Relaxed structures from a DFT study of interstitial H near the interface of amorphous HfO2 on amorphous SiO2

They can include metastable forms and reference structures, such as a clean host or a free molecule. Learned potentials proposed many of the starting structures, and made any amorphous part.

A periodic cell (HHf40O150Si35, charge -1), relaxed in r2SCAN:
226
Lattice="11 0 0 0 11 0 0 0 24.3671" pbc="T T T"
O 7.053 3.641 0.027
H 1.961 6.3 0.129
Si 8.04 2.354 0.169
Hf 7.968 7.345 0.175
Hf 3.179 10.74 0.198
O 1.119 3.416 0.595
O 7.091 1.224 0.923
O 0.935 8.392 0.89
Hf 4.37 7.581 0.961
O 9.325 2.816 1.077
Hf 10.518 4.676 1.14
Hf 10.82 10.168 1.157
O 6.273 8.045 1.255
O 1.519 0.233 1.38
O 9.085 8.706 1.378
O 8.622 5.834 1.499
Hf 7.336 10.124 1.495
O 9.208 0.179 1.92
O 3.958 0.891 1.895
O 3.404 9.259 1.897
Hf 2.279 2.208 2.071
O 0.532 5.969 2.283
O 4.313 3.35 2.446
O 3.406 6.702 2.482
Hf 5.694 1.92 2.684
O 5.832 10.768 2.888
O 7.434 2.976 2.973
O 0.324 1.871 3.073
Hf 9.304 1.915 3.09
Hf 1.583 7.743 3.114
O 0.148 9.249 3.065
O 1.974 3.909 3.214
O 9.823 4.155 3.225
Hf 7.85 4.962 3.227
O 7.58 9.172 3.292
Hf 9.356 8.311 3.436
Hf 3.672 10.495 3.473
Hf 3.831 4.987 3.595
O 5.936 5.465 3.619
O 2.581 1.123 3.965
O 8.201 0.573 4.302
Hf 0.422 5.051 4.26
O 8.323 6.675 4.324
O 10.9 7.141 4.406
O 2.688 8.812 4.453
O 5.408 1.668 4.632
O 2.16 6.067 4.664
Hf 6.634 10.119 4.817
Hf 1.076 1.911 5.054
O 9.942 2.271 5.205
O 4.644 10.194 5.192
O 3.914 3.907 5.344
O 9.253 9.086 5.349
O 7.623 4.419 5.43
O 6.111 8.193 5.387
Hf 6.485 6.232 5.611
O 4.449 6.323 5.58
O 0.265 0.137 5.724
O 1.27 3.831 5.695
O 10.187 5.278 5.998
Hf 9.159 0.335 6.066
Hf 4.07 8.374 6.082
Hf 9.798 7.267 6.21
Hf 4.44 2.188 6.305
Hf 9.066 3.616 6.543
Hf 2.744 5.176 6.549
O 2.436 1.622 6.649
O 7.254 10.664 6.662
O 8.002 6.759 7.032
O 0.428 8.003 7.143
O 8.34 1.832 7.156
O 2.728 9.704 7.349
Hf 0.769 10.036 7.284
O 4.865 0.552 7.525
O 3.153 7.014 7.468
O 5.888 2.878 7.582
O 9.745 10.323 7.781
O 3.391 3.692 7.943
O 5.053 8.742 7.858
O 0.013 3.042 7.974
O 1.238 5.492 8.007
O 5.783 5.748 8.089
Hf 6.741 0.98 8.215
Hf 1.827 2.235 8.503
O 8.789 4.229 8.472
O 0.852 0.458 8.716
Hf 1.662 7.388 8.788
Hf 7.76 6.015 8.914
Hf 4.001 10.321 8.921
Hf 5.08 4.002 9.212
Hf 10.808 4.616 9.209
O 9.761 6.483 9.241
Hf 4.88 7.357 9.293
O 3.316 1.25 9.502
O 8.411 1.121 9.648
O 0.407 8.935 9.559
O 6.08 10.429 9.575
O 3.168 8.48 9.662
Hf 10.052 10.813 9.743
O 6.92 7.587 9.783
O 3.763 5.788 9.92
O 5.947 2.19 10.038
O 6.857 4.616 10.181
O 1.373 3.527 10.268
O 1.046 6.26 10.492
Hf 7.961 2.914 10.564
O 9.038 9.253 10.642
O 9.83 3.692 10.883
Hf 10.393 7.669 10.871
O 3.977 3.626 11.001
Hf 7.028 9.336 10.97
O 10.792 0.891 11.178
O 5.113 8.305 11.283
O 3.886 10.565 11.263
Hf 4.195 1.65 11.367
Hf 2.584 5.054 11.43
Hf 0.266 2.611 11.885
O 8.995 6.62 11.919
Si 4.176 9.283 12.197
O 7.326 10.87 12.153
O 2.365 1.87 12.319
O 7.832 2.425 12.429
O 0.339 7.971 12.552
O 5.415 1.545 12.901
O 1.037 4.353 12.948
Si 6.981 1.172 13.032
O 3.487 5.893 12.987
O 7.26 8.191 12.972
O 2.934 8.674 13.034
Si 8.407 7.058 13.331
O 5.212 9.723 13.406
Si 1.86 1.426 13.827
O 0.337 1.922 13.779
O 1.998 10.856 14.01
Si 0.059 7.654 14.099
Si 6.168 8.656 14.142
O 7.728 5.868 14.185
O 9.665 4.159 14.255
O 9.456 7.829 14.308
Si 0.258 4.591 14.393
Si 4.324 6.027 14.352
O 5.364 7.294 14.414
Si 2.328 9.349 14.393
O 7.417 0.904 14.569
O 5.079 4.601 14.582
O 0.427 6.176 14.596
O 2.822 2.164 14.877
O 0.982 8.662 14.949
Si 8.426 4.755 15.143
O 7.055 9.369 15.295
O 3.415 9.3 15.591
O 7.239 3.802 15.738
O 3.466 6.273 15.726
Si 7.665 10.845 15.74
O 0.756 3.94 15.784
Si 5.62 3.904 15.949
O 9.217 10.933 16.231
O 4.966 2.446 16.266
Si 3.412 1.996 16.369
O 9.169 5.43 16.408
O 0.313 1.492 16.791
O 3.093 0.514 16.907
O 6.842 0.254 17.059
Si 0.922 2.992 17.077
Si 3.368 9.942 17.076
O 5.089 4.83 17.192
Si 4.198 6.199 17.18
O 2.523 2.942 17.343
Si 10.025 0.709 17.416
O 5.281 7.375 17.446
O 4.763 9.874 17.811
Si 8.941 5.754 17.967
O 2.366 9.063 17.993
O 7.57 6.52 18.141
O 9.169 1.87 18.195
Si 6.202 10.368 18.229
O 3.087 6.453 18.327
O 0.195 3.518 18.431
O 10.158 6.67 18.476
Si 6.424 7.508 18.589
O 7.028 9.014 18.563
O 10.431 10.651 18.569
O 8.767 4.394 18.81
Si 9.734 3.139 19.051
Si 2.608 7.845 19.054
O 6.085 0.27 19.534
O 1.243 7.509 19.782
Si 10.67 7.282 19.877
O 5.904 7.083 20.067
Si 10.041 10.305 20.115
O 3.667 8.341 20.182
O 9.979 8.698 20.231
O 8.561 10.849 20.481
Si 7.123 0.535 20.723
O 9.759 2.863 20.657
O 7.281 2.128 20.815
O 10.336 6.21 21.05
O 0.142 0.001 21.072
Si 4.744 7.559 21.109
Si 8.464 2.851 21.639
O 3.967 6.311 21.788
O 7.926 4.324 22.011
O 6.422 0.007 22.063
O 5.454 8.532 22.206
Si 0.698 0.401 22.551
O 0.933 2.048 22.631
O 5.281 4.197 22.557
Si 10.441 6.619 22.617
O 0.805 7.533 22.696
O 2.654 4.19 22.868
Si 3.998 5.132 22.923
O 2.141 10.744 22.877
O 8.635 2.024 23.046
Si 6.102 9.776 23.026
Si 6.75 4.6 23.103
O 9.225 7.539 23.061
O 6.816 6.131 23.515
Si 1.92 2.919 23.583
O 10.51 5.37 23.665
O 10.662 10.838 23.663
O 3.127 8.432 23.889
O 7.456 9.399 23.855
Si 1.696 7.657 24.023
O 5.135 10.269 24.228
O 2.989 1.941 24.325
O 4.248 5.836 24.352

A periodic cell (HHf40O150Si35, charge +1), relaxed in r2SCAN:
226
Lattice="11 0 0 0 11 0 0 0 24.3671" pbc="T T T"
O 7.076 3.764 0.012
Si 7.983 2.413 0.162
Hf 3.359 10.823 0.209
Hf 7.955 7.321 0.267
O 0.539 8.839 0.277
O 1.222 3.283 0.561
O 6.986 1.311 0.892
Hf 4.309 7.64 0.924
O 9.292 2.829 1.071
O 1.683 0.245 1.225
Hf 10.602 4.603 1.173
O 6.257 7.896 1.245
O 9.03 8.747 1.376
Hf 10.807 10.506 1.367
O 8.711 5.852 1.536
Hf 7.273 10.129 1.471
O 8.971 0.191 1.944
O 3.999 0.909 1.867
O 3.429 9.287 1.917
Hf 2.22 2.099 2.073
O 0.661 5.862 2.279
O 4.153 3.396 2.526
O 3.447 6.705 2.472
Hf 5.654 1.98 2.702
O 0.14 1.347 2.794
O 0.252 9.097 2.869
O 5.856 10.808 2.92
O 7.379 3.028 2.983
Hf 9.238 1.908 3.111
O 9.832 4.119 3.224
Hf 7.913 4.98 3.299
Hf 1.677 7.64 3.277
O 7.554 9.129 3.268
O 1.482 3.425 3.414
Hf 9.369 8.289 3.392
Hf 3.747 10.477 3.517
Hf 4.036 5.095 3.697
O 5.997 5.514 3.672
O 2.519 0.999 3.902
O 8.195 0.597 4.348
Hf 0.403 4.99 4.339
O 8.404 6.691 4.352
O 10.957 7.128 4.404
O 2.758 8.788 4.504
O 5.326 1.697 4.62
O 2.214 5.973 4.592
Hf 6.706 10.075 4.845
Hf 1.149 1.976 5.032
O 10.034 2.318 5.147
O 4.722 10.173 5.218
O 3.894 3.891 5.325
O 9.302 9.12 5.269
O 7.693 4.442 5.456
O 6.177 8.157 5.459
O 4.485 6.299 5.595
O 0.312 0.154 5.686
O 1.294 3.886 5.826
Hf 6.546 6.215 5.786
O 10.204 5.315 6.024
Hf 9.225 0.332 6.067
Hf 9.842 7.315 6.209
Hf 4.144 8.378 6.155
Hf 4.47 2.211 6.36
O 2.444 1.648 6.62
Hf 9.145 3.607 6.605
Hf 2.773 5.162 6.608
O 7.318 10.645 6.685
O 8.4 1.829 7.136
O 8.083 6.827 7.084
O 0.478 8.038 7.125
Hf 0.844 10.076 7.25
O 2.797 9.729 7.353
O 4.906 0.563 7.533
O 3.161 7.032 7.461
O 5.947 2.892 7.587
O 9.81 10.305 7.754
O 3.446 3.686 7.935
O 5.104 8.746 7.902
O 0.004 3.063 7.979
O 1.273 5.504 8.039
O 5.873 5.778 8.024
Hf 6.789 0.976 8.224
Hf 1.835 2.252 8.519
O 8.81 4.257 8.484
O 0.883 0.481 8.69
Hf 1.678 7.414 8.806
Hf 7.816 6.052 8.968
Hf 4.045 10.341 8.956
Hf 5.132 4.005 9.244
Hf 10.833 4.634 9.243
O 9.813 6.497 9.267
Hf 4.911 7.368 9.346
O 3.337 1.273 9.492
O 8.445 1.133 9.639
O 0.436 8.949 9.577
O 6.114 10.452 9.592
O 3.197 8.485 9.666
Hf 10.089 10.807 9.732
O 6.943 7.602 9.818
O 3.826 5.77 9.908
O 5.977 2.205 10.043
O 6.881 4.639 10.188
O 1.392 3.528 10.26
O 1.091 6.275 10.508
Hf 7.977 2.914 10.586
O 9.065 9.273 10.653
O 9.845 3.704 10.89
Hf 10.419 7.688 10.906
O 3.999 3.631 11.002
Hf 7.06 9.358 11.01
O 10.834 0.902 11.143
O 5.128 8.323 11.287
O 3.897 10.576 11.251
Hf 4.193 1.661 11.392
Hf 2.603 5.06 11.448
Hf 0.274 2.615 11.898
O 8.986 6.648 11.91
Si 4.179 9.296 12.198
O 7.352 10.898 12.171
O 2.369 1.883 12.328
O 7.847 2.444 12.449
O 0.356 7.944 12.584
O 5.426 1.563 12.903
O 1.046 4.357 12.955
O 3.498 5.909 12.983
O 7.265 8.214 12.992
O 2.928 8.685 13.012
Si 6.992 1.193 13.057
Si 8.403 7.063 13.338
O 5.216 9.741 13.399
Si 1.854 1.429 13.837
O 0.328 1.92 13.777
O 1.982 10.857 13.99
Si 0.062 7.637 14.133
O 7.719 5.87 14.179
Si 6.158 8.672 14.156
O 9.659 4.172 14.251
O 9.458 7.814 14.321
Si 0.256 4.584 14.408
Si 4.323 6.04 14.361
O 5.356 7.309 14.414
Si 2.313 9.351 14.374
O 7.411 0.925 14.594
O 5.071 4.613 14.59
O 0.44 6.164 14.634
O 2.81 2.172 14.884
O 0.98 8.666 14.96
Si 8.418 4.76 15.143
O 7.025 9.388 15.318
O 3.411 9.309 15.558
O 7.228 3.816 15.747
O 3.448 6.283 15.724
O 0.727 3.902 15.793
Si 7.643 10.857 15.762
Si 5.608 3.914 15.96
O 9.2 10.902 16.242
O 4.955 2.457 16.271
Si 3.403 2.009 16.377
O 9.159 5.431 16.415
O 0.305 1.451 16.827
O 3.091 0.523 16.902
Si 3.35 9.949 17.039
O 6.827 0.29 17.084
Si 0.901 2.964 17.092
O 5.058 4.832 17.203
Si 4.174 6.205 17.179
Si 10.002 0.677 17.426
O 2.501 2.936 17.359
O 5.272 7.369 17.429
O 4.75 9.837 17.754
Si 8.909 5.723 17.975
O 2.33 9.091 17.958
O 9.131 1.836 18.185
O 7.563 6.526 18.155
Si 6.158 10.373 18.211
O 3.062 6.488 18.328
O 0.155 3.492 18.44
O 10.132 6.6 18.545
O 7.021 9.035 18.53
Si 6.418 7.531 18.557
O 10.365 10.619 18.607
O 8.713 4.356 18.804
Si 9.688 3.106 19.034
Si 2.567 7.886 19.023
O 5.937 0.23 19.544
O 1.191 7.589 19.764
Si 10.636 7.28 19.902
O 5.894 7.149 20.049
Si 9.879 10.263 20.111
O 3.615 8.398 20.168
O 9.877 8.657 20.281
O 8.392 10.78 20.446
O 9.685 2.806 20.642
Si 6.983 0.508 20.717
O 7.173 2.094 20.811
Si 4.701 7.58 21.05
O 10.385 6.248 21.153
O 10.878 10.971 21.176
Si 8.373 2.829 21.597
O 3.912 6.306 21.658
O 7.866 4.322 21.918
O 6.325 10.971 22.089
O 5.357 8.504 22.239
O 1.039 1.956 22.545
Si 0.447 0.433 22.605
O 5.25 4.299 22.613
O 1.15 7.475 22.589
Si 10.778 6.571 22.674
O 2.629 4.176 22.799
Si 3.916 5.195 22.842
O 1.754 10.36 22.863
O 8.544 2.059 23.031
Si 6.758 4.664 23.049
Si 6.136 9.69 23.02
O 6.952 6.217 23.375
O 9.676 7.625 23.36
Si 1.589 8.773 23.442
Si 2.007 2.852 23.502
O 10.756 5.331 23.695
O 7.509 9.275 23.779
O 10.486 0.201 23.857
H 10.238 8.26 23.922
O 3.131 8.693 23.906
O 3.137 1.83 24.073
O 4.011 5.995 24.239
O 5.302 10.169 24.359

A periodic cell (HHf40O150Si35, charge +1), relaxed in r2SCAN:
226
Lattice="11 0 0 0 11 0 0 0 24.3671" pbc="T T T"
O 7.028 3.658 0.073
Hf 7.993 7.367 0.117
Si 8.004 2.354 0.159
Hf 3.236 10.782 0.318
O 1.114 3.276 0.524
O 0.741 8.592 0.46
O 7.087 1.219 0.934
Hf 10.517 4.572 1.03
Hf 4.306 7.622 0.952
O 9.318 2.801 1.053
H 0.489 6.961 1.224
O 6.223 8.055 1.239
Hf 10.784 10.256 1.201
O 1.494 0.317 1.333
O 8.651 5.813 1.409
O 9.046 8.731 1.378
Hf 7.293 10.097 1.497
O 3.954 0.912 1.911
O 0.546 6.227 1.884
O 9.178 0.188 2.024
O 3.356 9.324 1.96
Hf 2.262 2.26 2.099
O 4.288 3.349 2.45
O 3.421 6.784 2.549
Hf 5.722 1.953 2.701
O 5.838 10.792 2.914
O 7.475 2.99 2.991
O 1.925 4.082 3.049
O 0.232 9.146 2.957
O 0.347 1.926 3.113
Hf 9.3 1.921 3.14
O 9.902 4.252 3.143
Hf 7.874 5.004 3.174
O 7.583 9.164 3.297
Hf 1.72 7.77 3.372
Hf 9.372 8.302 3.422
Hf 3.872 5.013 3.598
O 5.953 5.464 3.581
Hf 3.73 10.568 3.554
O 2.573 1.166 3.969
Hf 0.441 5 4.312
O 8.343 6.674 4.279
O 8.21 0.592 4.359
O 10.921 7.079 4.358
O 5.358 1.692 4.618
O 2.716 8.921 4.585
O 2.161 6.097 4.671
Hf 6.688 10.11 4.85
Hf 1.069 1.856 5.135
O 9.959 2.295 5.219
O 4.711 10.215 5.243
O 3.909 3.92 5.309
O 9.303 9.063 5.322
O 7.649 4.431 5.404
O 6.162 8.19 5.435
Hf 6.514 6.218 5.631
O 4.471 6.337 5.567
O 1.317 3.822 5.652
O 0.273 0.1 5.78
O 10.212 5.26 6.001
Hf 9.174 0.333 6.128
Hf 9.836 7.257 6.222
Hf 4.154 8.405 6.174
Hf 4.452 2.22 6.35
Hf 9.053 3.624 6.577
Hf 2.801 5.191 6.584
O 2.451 1.637 6.676
O 7.281 10.657 6.696
O 8.042 6.757 7.019
O 0.481 7.986 7.113
O 8.359 1.837 7.183
O 2.755 9.728 7.397
Hf 0.784 10.011 7.381
O 4.882 0.584 7.549
O 3.212 7.021 7.488
O 5.92 2.913 7.581
O 9.748 10.313 7.82
O 0.03 3.068 7.942
O 3.433 3.702 7.923
O 5.099 8.777 7.909
O 1.282 5.489 7.983
O 5.824 5.778 8.075
Hf 6.747 1.008 8.256
O 8.797 4.252 8.486
Hf 1.831 2.248 8.55
O 0.839 0.499 8.756
Hf 1.705 7.379 8.808
Hf 7.788 6.056 8.933
Hf 4.028 10.348 8.977
Hf 5.108 4.032 9.239
Hf 10.828 4.633 9.205
O 9.81 6.515 9.178
Hf 4.907 7.371 9.339
O 3.335 1.278 9.516
O 0.451 8.938 9.515
O 6.104 10.472 9.605
O 8.429 1.174 9.672
O 3.195 8.489 9.68
O 6.95 7.63 9.78
Hf 10.034 10.88 9.784
O 3.782 5.798 9.923
O 5.969 2.231 10.039
O 6.865 4.668 10.196
O 1.379 3.534 10.264
O 1.062 6.249 10.47
Hf 7.966 2.965 10.6
O 9.071 9.29 10.656
Hf 10.404 7.688 10.845
O 9.844 3.733 10.88
O 3.99 3.652 11.013
Hf 7.055 9.362 11.006
O 10.804 0.916 11.222
O 5.132 8.33 11.283
O 3.902 10.587 11.263
Hf 4.185 1.678 11.406
Hf 2.597 5.073 11.469
O 8.953 6.645 11.814
Hf 0.261 2.651 11.916
Si 4.183 9.3 12.201
O 7.36 10.905 12.166
O 2.361 1.907 12.333
O 7.845 2.463 12.455
O 0.353 7.878 12.529
O 5.431 1.567 12.902
O 1.061 4.377 12.97
O 3.502 5.927 13.002
O 7.258 8.202 12.958
O 2.917 8.698 12.997
Si 6.998 1.2 13.054
Si 8.386 7.029 13.258
O 5.223 9.732 13.404
Si 1.853 1.45 13.844
O 0.335 1.966 13.803
O 1.969 10.876 13.974
O 7.702 5.813 14.063
Si 0.055 7.614 14.087
Si 6.182 8.669 14.149
O 9.445 7.758 14.249
O 9.682 4.177 14.251
Si 0.274 4.59 14.431
Si 4.337 6.046 14.378
O 5.384 7.307 14.431
Si 2.286 9.366 14.352
O 7.415 0.93 14.589
O 5.069 4.607 14.591
O 0.463 6.172 14.649
O 2.825 2.173 14.888
O 0.933 8.689 14.897
Si 8.403 4.763 15.092
O 7.076 9.387 15.289
O 3.373 9.305 15.54
O 7.239 3.799 15.708
Si 7.692 10.856 15.742
O 0.733 3.923 15.828
O 3.486 6.293 15.754
Si 5.623 3.899 15.949
O 9.257 10.934 16.186
O 4.98 2.438 16.261
O 9.08 5.521 16.347
Si 3.426 2.002 16.378
O 0.347 1.459 16.828
O 3.11 0.519 16.908
Si 3.379 9.945 17.021
O 6.919 0.261 17.094
Si 0.936 2.97 17.114
O 5.093 4.811 17.204
Si 4.218 6.191 17.208
Si 10.04 0.676 17.406
O 2.54 2.943 17.36
O 5.33 7.335 17.482
O 4.82 9.832 17.652
Si 8.943 5.74 17.931
O 2.4 9.088 17.977
O 9.185 1.819 18.211
Si 6.195 10.364 18.202
O 7.639 6.555 18.28
O 3.103 6.474 18.353
O 10.227 6.571 18.433
O 0.206 3.474 18.478
O 10.38 10.573 18.548
Si 6.446 7.513 18.64
O 7.017 9.029 18.61
O 8.754 4.344 18.708
Si 9.72 3.113 19.038
Si 2.607 7.877 19.04
O 5.959 0.26 19.507
O 1.21 7.613 19.744
Si 10.662 7.247 19.823
O 5.894 7.101 20.113
Si 9.892 10.212 20.05
O 3.638 8.37 20.209
O 9.85 8.605 20.184
O 8.434 10.802 20.417
Si 7.015 0.524 20.68
O 9.671 2.891 20.66
O 7.193 2.114 20.79
O 10.41 6.181 21.03
Si 4.711 7.559 21.116
O 10.951 10.881 21.093
Si 8.354 2.871 21.608
O 3.92 6.302 21.765
O 7.792 4.331 22.011
O 6.346 10.995 22.044
O 5.382 8.52 22.263
Si 0.428 0.31 22.561
O 1.011 1.84 22.568
Si 10.614 6.575 22.584
O 1.029 7.453 22.556
O 5.171 4.218 22.705
O 2.573 4.127 22.811
Si 3.86 5.154 22.921
O 8.56 2.057 23.022
Si 6.082 9.77 23.025
O 1.714 10.255 22.953
O 9.41 7.464 23.143
Si 6.668 4.614 23.154
Si 1.934 2.805 23.509
Si 1.601 8.629 23.472
O 10.689 5.293 23.595
O 6.744 6.153 23.562
O 10.397 10.984 23.735
O 7.454 9.375 23.817
O 3.162 8.601 23.898
O 3.041 1.832 24.196
O 3.92 5.925 24.345
O 5.174 10.306 24.276

A periodic cell (HHf40O150Si35, net moment 1 μB), relaxed in r2SCAN:
226
Lattice="11 0 0 0 11 0 0 0 24.3671" pbc="T T T"
O 7.044 3.753 0.058
Hf 8.04 7.382 0.135
Si 7.96 2.405 0.175
Hf 3.359 10.803 0.212
O 0.677 8.825 0.355
O 1.21 3.256 0.563
O 6.958 1.307 0.891
Hf 4.285 7.612 0.943
O 9.28 2.82 1.069
Hf 10.599 4.601 1.144
H 1.094 8.17 1.058
O 1.659 0.248 1.213
O 6.222 8.018 1.188
O 9.028 8.769 1.367
Hf 10.761 10.536 1.425
O 8.741 5.89 1.522
Hf 7.221 10.089 1.455
O 3.99 0.919 1.862
O 3.515 9.344 1.861
O 8.918 0.199 1.96
Hf 2.212 2.075 2.065
O 0.686 5.753 2.307
O 4.14 3.389 2.524
O 3.561 6.717 2.574
Hf 5.644 1.973 2.682
O 0.098 1.299 2.785
O 0.209 9.103 2.881
O 5.856 10.809 2.926
O 7.364 3.026 2.974
Hf 9.207 1.904 3.119
O 9.806 4.095 3.232
Hf 7.925 4.985 3.228
Hf 1.677 7.596 3.266
O 7.536 9.102 3.265
O 1.458 3.356 3.439
Hf 9.345 8.254 3.357
Hf 3.76 10.464 3.518
Hf 4.052 5.075 3.704
O 6.014 5.481 3.676
O 2.504 0.966 3.895
Hf 0.404 4.939 4.334
O 8.181 0.59 4.369
O 8.36 6.659 4.357
O 10.905 7.067 4.361
O 2.805 8.796 4.472
O 5.32 1.69 4.609
O 2.215 5.904 4.609
Hf 6.712 10.059 4.839
Hf 1.153 1.94 5.041
O 10.035 2.292 5.154
O 4.738 10.174 5.234
O 9.288 9.088 5.256
O 3.909 3.866 5.35
O 7.682 4.402 5.464
O 6.175 8.142 5.453
O 4.499 6.274 5.594
O 0.31 0.119 5.692
Hf 6.562 6.192 5.736
O 1.297 3.837 5.851
O 10.209 5.278 6.034
Hf 9.228 0.302 6.066
Hf 4.149 8.358 6.124
Hf 9.84 7.284 6.176
Hf 4.482 2.184 6.352
O 2.461 1.607 6.623
Hf 9.125 3.586 6.586
Hf 2.775 5.133 6.595
O 7.323 10.615 6.694
O 8.412 1.798 7.145
O 8.086 6.79 7.073
O 0.477 8.002 7.107
Hf 0.841 10.04 7.252
O 3.169 7.009 7.449
O 2.794 9.698 7.354
O 4.913 0.539 7.543
O 5.958 2.864 7.592
O 9.81 10.275 7.759
O 3.45 3.656 7.948
O 5.104 8.725 7.895
O 0.014 3.022 8.007
O 1.282 5.476 8.044
O 5.867 5.749 8.047
Hf 6.799 0.944 8.22
Hf 1.849 2.228 8.508
O 8.814 4.221 8.488
O 0.892 0.45 8.69
Hf 1.691 7.386 8.79
Hf 4.047 10.312 8.946
Hf 7.82 6.02 8.951
Hf 5.138 3.984 9.235
Hf 10.841 4.606 9.237
O 9.815 6.467 9.27
Hf 4.923 7.344 9.329
O 3.339 1.244 9.499
O 8.454 1.105 9.643
O 0.446 8.921 9.562
O 6.124 10.423 9.59
O 3.205 8.456 9.667
Hf 10.101 10.791 9.728
O 6.956 7.576 9.81
O 3.826 5.753 9.909
O 5.984 2.18 10.048
O 6.89 4.615 10.191
O 1.407 3.512 10.269
O 1.101 6.258 10.507
Hf 7.99 2.897 10.57
O 9.08 9.25 10.648
O 9.856 3.684 10.896
Hf 10.433 7.662 10.891
O 4.012 3.613 11.005
Hf 7.073 9.331 10.994
O 10.845 0.879 11.149
O 5.143 8.298 11.286
O 3.913 10.554 11.251
Hf 4.212 1.641 11.381
Hf 2.615 5.043 11.438
Hf 0.288 2.597 11.89
O 9.003 6.625 11.906
Si 4.195 9.274 12.193
O 7.36 10.868 12.166
O 2.385 1.864 12.327
O 7.859 2.42 12.435
O 0.363 7.927 12.577
O 5.439 1.537 12.903
Si 7.006 1.169 13.043
O 1.057 4.336 12.961
O 3.507 5.894 12.984
O 7.279 8.192 12.984
O 2.938 8.669 13.006
Si 8.415 7.041 13.328
O 5.226 9.718 13.4
Si 1.867 1.417 13.832
O 0.341 1.905 13.777
O 1.994 10.846 13.995
Si 0.072 7.617 14.124
Si 6.177 8.653 14.148
O 7.724 5.844 14.159
O 9.669 4.151 14.253
O 9.468 7.789 14.318
Si 0.266 4.564 14.408
Si 4.336 6.025 14.357
O 5.375 7.29 14.414
Si 2.323 9.335 14.365
O 7.441 0.906 14.579
O 5.082 4.596 14.588
O 0.451 6.146 14.631
O 2.817 2.167 14.882
O 0.99 8.648 14.95
Si 8.423 4.745 15.133
O 7.053 9.37 15.306
O 3.422 9.294 15.548
O 7.239 3.795 15.74
O 3.469 6.273 15.724
O 0.728 3.892 15.804
Si 7.667 10.843 15.75
Si 5.62 3.9 15.957
O 4.961 2.446 16.273
O 9.216 10.902 16.251
Si 3.408 2.001 16.374
O 9.152 5.441 16.396
O 0.312 1.446 16.841
O 3.097 0.512 16.891
Si 3.363 9.94 17.026
O 6.839 0.276 17.061
Si 0.906 2.958 17.105
O 5.081 4.822 17.2
Si 4.2 6.199 17.178
Si 10.015 0.667 17.446
O 2.51 2.926 17.362
O 5.304 7.357 17.426
O 4.766 9.832 17.735
O 2.351 9.083 17.948
Si 8.933 5.728 17.961
O 9.154 1.822 18.226
O 7.606 6.555 18.175
Si 6.166 10.379 18.201
O 3.087 6.482 18.323
O 0.167 3.485 18.457
O 10.182 6.582 18.505
Si 6.433 7.528 18.574
O 7.013 9.042 18.556
O 10.386 10.592 18.606
O 8.719 4.354 18.772
Si 2.59 7.881 19.017
Si 9.696 3.115 19.056
O 5.946 0.285 19.498
O 1.21 7.604 19.744
Si 10.665 7.244 19.886
O 5.894 7.115 20.049
Si 9.872 10.225 20.103
O 3.637 8.387 20.164
O 9.877 8.617 20.25
O 8.385 10.773 20.392
Si 6.999 0.54 20.674
O 9.676 2.875 20.673
O 7.199 2.125 20.778
O 10.466 6.168 21.091
Si 4.715 7.571 21.064
O 10.841 10.951 21.181
Si 8.352 2.878 21.618
O 3.92 6.31 21.691
O 6.332 0.003 22.032
O 7.81 4.354 21.976
O 5.386 8.534 22.202
Si 0.399 0.402 22.62
O 0.988 1.925 22.567
Si 10.678 6.578 22.648
O 1.058 7.511 22.559
O 5.199 4.264 22.652
O 2.589 4.147 22.771
Si 3.87 5.176 22.865
O 1.715 10.34 22.852
O 8.519 2.076 23.034
Si 6.141 9.738 22.985
Si 6.691 4.671 23.119
O 9.453 7.455 23.158
Si 1.617 8.756 23.374
Si 1.981 2.828 23.498
O 6.788 6.208 23.51
O 10.813 5.347 23.699
O 7.513 9.335 23.742
O 3.157 8.68 23.842
O 10.457 0.12 23.871
O 3.12 1.815 24.055
O 3.909 5.954 24.272
O 5.303 10.275 24.285
